Relaxed structures: R-3 YI3(0001) on P63/mmc MoTe2(0001)

3 cells of YI3(0001) on 13 of MoTe2(0001), with [01-10] along [7-5-20]; the film is strained by −1.7% and −1.7% in the plane and +1.2% along its normal. The learned potential PET-MAD placed the film on the substrate, for up to three pairs of terminations. DFT then relaxed up to 6 Å on each side of the interface, with the rest of the substrate held and the rest of the film rigid, and the same atoms of each slab alone.

The interface (54 I, 52 Mo, 104 Te and 18 Y atoms), relaxed in r2SCAN+rVV10:
228
Lattice="-3.5458 12.2831 0 -8.8645 -9.2123 0 0 0 60.48" pbc="T T F"
Te -8.87 -5.118 7.157
Te -5.324 -5.118 7.157
Te -10.642 -2.047 7.157
Te -7.097 -2.047 7.157
Te -3.551 -2.047 7.157
Te -8.87 1.024 7.157
Te -5.324 1.024 7.157
Te -1.778 1.024 7.157
Te -10.642 4.094 7.157
Te -7.097 4.094 7.157
Te -3.551 4.094 7.157
Te -5.324 7.165 7.157
Te -3.551 10.236 7.157
Mo -8.871 -7.164 8.947
Mo -7.099 -4.094 8.947
Mo -8.871 -1.023 8.947
Mo -5.326 -1.023 8.947
Mo -1.78 -1.023 8.947
Mo -10.644 2.048 8.947
Mo -7.099 2.048 8.947
Mo -3.553 2.048 8.947
Mo -8.872 5.119 8.947
Mo -5.326 5.119 8.947
Mo -1.78 5.119 8.947
Mo -7.099 8.19 8.947
Mo -3.553 8.19 8.947
Te -8.87 -5.118 10.74
Te -5.325 -5.118 10.74
Te -10.643 -2.047 10.74
Te -7.098 -2.047 10.74
Te -3.552 -2.047 10.74
Te -8.87 1.024 10.74
Te -5.325 1.023 10.74
Te -1.779 1.024 10.74
Te -10.643 4.094 10.74
Te -7.098 4.094 10.74
Te -3.552 4.094 10.74
Te -5.325 7.165 10.74
Te -3.552 10.236 10.74
Te -8.865 -7.165 14.218
Te -7.092 -4.094 14.218
Te -8.865 -1.024 14.218
Te -5.319 -1.024 14.218
Te -1.773 -1.024 14.218
Te -10.638 2.047 14.218
Te -7.092 2.047 14.218
Te -3.546 2.047 14.218
Te -8.865 5.118 14.218
Te -5.319 5.118 14.218
Te -1.773 5.118 14.218
Te -7.092 8.189 14.218
Te -3.546 8.189 14.218
Mo -8.865 -5.118 16.014
Mo -5.319 -5.118 16.014
Mo -10.637 -2.047 16.014
Mo -7.092 -2.047 16.014
Mo -3.546 -2.047 16.014
Mo -8.865 1.024 16.014
Mo -5.319 1.024 16.014
Mo -1.773 1.024 16.014
Mo -10.637 4.094 16.014
Mo -7.092 4.094 16.014
Mo -3.546 4.094 16.014
Mo -5.319 7.165 16.014
Mo -3.546 10.236 16.014
Te -8.865 -7.165 17.809
Te -7.092 -4.094 17.809
Te -8.865 -1.024 17.809
Te -5.319 -1.024 17.809
Te -1.773 -1.024 17.809
Te -10.638 2.047 17.809
Te -7.092 2.047 17.809
Te -3.546 2.047 17.809
Te -8.865 5.118 17.809
Te -5.319 5.118 17.809
Te -1.773 5.118 17.809
Te -7.092 8.189 17.809
Te -3.546 8.189 17.809
Te -8.865 -5.118 21.338
Te -5.319 -5.118 21.338
Te -10.637 -2.047 21.338
Te -7.092 -2.047 21.338
Te -3.546 -2.047 21.338
Te -8.865 1.024 21.338
Te -5.319 1.024 21.338
Te -1.773 1.024 21.338
Te -10.637 4.094 21.338
Te -7.092 4.094 21.338
Te -3.546 4.094 21.338
Te -5.319 7.165 21.338
Te -3.546 10.236 21.338
Mo -8.865 -7.165 23.133
Mo -7.092 -4.094 23.133
Mo -8.865 -1.024 23.133
Mo -5.319 -1.024 23.133
Mo -1.773 -1.024 23.133
Mo -10.638 2.047 23.133
Mo -7.092 2.047 23.133
Mo -3.546 2.047 23.133
Mo -8.865 5.118 23.133
Mo -5.319 5.118 23.133
Mo -1.773 5.118 23.133
Mo -7.092 8.189 23.133
Mo -3.546 8.189 23.133
Te -8.865 -5.118 24.929
Te -5.319 -5.118 24.929
Te -10.637 -2.047 24.929
Te -7.092 -2.047 24.929
Te -3.546 -2.047 24.929
Te -8.865 1.024 24.929
Te -5.319 1.024 24.929
Te -1.773 1.024 24.929
Te -10.637 4.094 24.929
Te -7.092 4.094 24.929
Te -3.546 4.094 24.929
Te -5.319 7.165 24.929
Te -3.546 10.236 24.929
Te -8.864 -7.16 28.411
Te -7.084 -4.09 28.413
Te -8.85 -1.015 28.396
Te -5.315 -1.012 28.414
Te -1.78 -1.017 28.399
Te -10.632 2.06 28.391
Te -7.078 2.06 28.411
Te -3.543 2.05 28.418
Te -8.857 5.125 28.413
Te -5.308 5.113 28.41
Te -1.762 5.113 28.406
Te -7.092 8.19 28.406
Te -3.54 8.186 28.386
Mo -8.854 -5.114 30.207
Mo -5.314 -5.114 30.209
Mo -10.625 -2.042 30.18
Mo -7.086 -2.039 30.203
Mo -3.545 -2.048 30.201
Mo -8.86 1.037 30.186
Mo -5.315 1.032 30.215
Mo -1.771 1.023 30.205
Mo -10.636 4.101 30.198
Mo -7.084 4.103 30.21
Mo -3.533 4.097 30.209
Mo -5.31 7.165 30.188
Mo -3.544 10.237 30.173
Te -8.864 -7.167 31.998
Te -7.084 -4.083 32.002
Te -8.865 -1.003 31.974
Te -5.314 -1.02 32.002
Te -1.765 -1.038 31.979
Te -10.647 2.047 31.967
Te -7.099 2.058 31.999
Te -3.536 2.05 32.009
Te -8.866 5.12 32
Te -5.302 5.128 31.996
Te -1.756 5.137 31.989
Te -7.074 8.183 31.99
Te -3.531 8.194 31.959
I -5.673 1.093 35.746
I -7.447 -6.072 35.761
I -4.582 -2.967 35.761
I -8.709 -2.054 35.773
I -1.568 0.082 35.824
I -9.857 2.098 35.836
I -2.828 4.187 35.76
I -6.931 5.126 35.757
I -3.977 8.269 35.848
Y -6.909 -3.695 37.545
Y -3.951 -0.614 37.538
Y -5.148 3.466 37.539
Y -9.271 4.501 37.552
Y -2.195 6.535 37.553
Y -3.36 10.648 37.584
I -9.268 -4.355 39.309
I -6.3 -1.318 39.3
I -10.488 -0.307 39.334
I -3.408 1.76 39.318
I -7.493 2.826 39.324
I -11.601 3.808 39.34
I -4.531 5.826 39.321
I -8.701 6.883 39.311
I -5.733 10.004 39.334
I -7.543 -6.043 42.764
I -4.56 -3.063 42.759
I -8.63 -1.965 42.762
I -1.539 0.082 42.762
I -5.77 1.122 42.764
I -9.879 2.055 42.759
I -2.787 4.102 42.759
I -6.857 5.2 42.762
I -3.997 8.287 42.764
Y -6.912 -3.69 44.537
Y -5.139 3.475 44.537
Y -3.366 10.64 44.537
Y -8.095 0.404 44.551
Y -1.003 2.451 44.551
Y -6.322 7.569 44.551
I -9.234 -4.408 46.326
I -6.373 -1.32 46.326
I -10.445 -0.222 46.328
I -3.353 1.826 46.328
I -7.461 2.757 46.326
I -11.691 3.798 46.326
I -4.6 5.845 46.326
I -8.672 6.943 46.328
I -5.688 9.922 46.326
I -7.51 -6.119 49.8
I -4.504 -2.998 49.801
I -8.71 -1.959 49.799
I -1.619 0.089 49.799
I -5.737 1.046 49.8
I -9.823 2.12 49.801
I -2.732 4.167 49.801
I -6.937 5.207 49.799
I -3.964 8.211 49.8
Y -3.954 -0.624 51.571
Y -8.091 0.399 51.568
Y -0.999 2.446 51.568
Y -9.272 4.494 51.571
Y -2.181 6.541 51.571
Y -6.318 7.564 51.568
I -9.313 -4.39 53.34
I -6.306 -1.261 53.342
I -10.421 -0.309 53.34
I -3.33 1.738 53.34
I -7.54 2.775 53.34
I -11.625 3.857 53.342
I -4.534 5.904 53.342
I -8.648 6.856 53.34
I -5.767 9.94 53.34

The strained slab of R-3 YI3(0001) alone (54 I and 18 Y atoms), relaxed in r2SCAN+rVV10:
72
Lattice="-3.5458 12.2831 0 -8.8645 -9.2123 0 0 0 30.72" pbc="T T F"
I -7.46 -6.063 6.573
I -4.58 -2.977 6.573
I -8.695 -2.027 6.572
I -1.599 0.022 6.573
I -5.687 1.105 6.572
I -9.896 2.139 6.574
I -2.807 4.19 6.573
I -6.923 5.14 6.574
I -3.915 8.267 6.572
Y -6.913 -3.684 8.348
Y -3.956 -0.616 8.338
Y -5.139 3.48 8.348
Y -9.278 4.502 8.342
Y -2.185 6.549 8.343
Y -3.362 10.643 8.348
I -9.267 -4.327 10.114
I -6.289 -1.325 10.112
I -10.493 -0.287 10.118
I -3.402 1.761 10.113
I -7.494 2.838 10.117
I -11.606 3.792 10.115
I -4.515 5.84 10.115
I -8.725 6.878 10.116
I -5.721 10.005 10.115
I -7.542 -6.034 13.571
I -4.559 -3.055 13.566
I -8.629 -1.957 13.569
I -1.538 0.09 13.569
I -5.769 1.131 13.571
I -9.878 2.063 13.566
I -2.786 4.111 13.566
I -6.856 5.208 13.569
I -3.996 8.296 13.571
Y -6.911 -3.682 15.344
Y -5.138 3.483 15.344
Y -3.365 10.648 15.344
Y -8.093 0.413 15.357
Y -1.002 2.46 15.357
Y -6.321 7.578 15.357
I -9.233 -4.4 17.133
I -6.372 -1.312 17.133
I -10.444 -0.213 17.135
I -3.352 1.834 17.135
I -7.46 2.766 17.133
I -11.69 3.806 17.133
I -4.599 5.854 17.133
I -8.671 6.952 17.135
I -5.687 9.931 17.133
I -7.508 -6.111 20.606
I -4.503 -2.99 20.607
I -8.709 -1.95 20.606
I -1.618 0.097 20.606
I -5.736 1.055 20.606
I -9.822 2.128 20.607
I -2.73 4.175 20.607
I -6.936 5.215 20.606
I -3.963 8.22 20.606
Y -3.953 -0.616 22.378
Y -8.09 0.407 22.374
Y -0.998 2.455 22.374
Y -9.271 4.502 22.378
Y -2.18 6.549 22.378
Y -6.317 7.573 22.374
I -9.312 -4.382 24.146
I -6.305 -1.253 24.148
I -10.42 -0.301 24.147
I -3.329 1.746 24.147
I -7.539 2.783 24.146
I -11.624 3.865 24.148
I -4.532 5.912 24.148
I -8.647 6.864 24.147
I -5.766 9.949 24.146
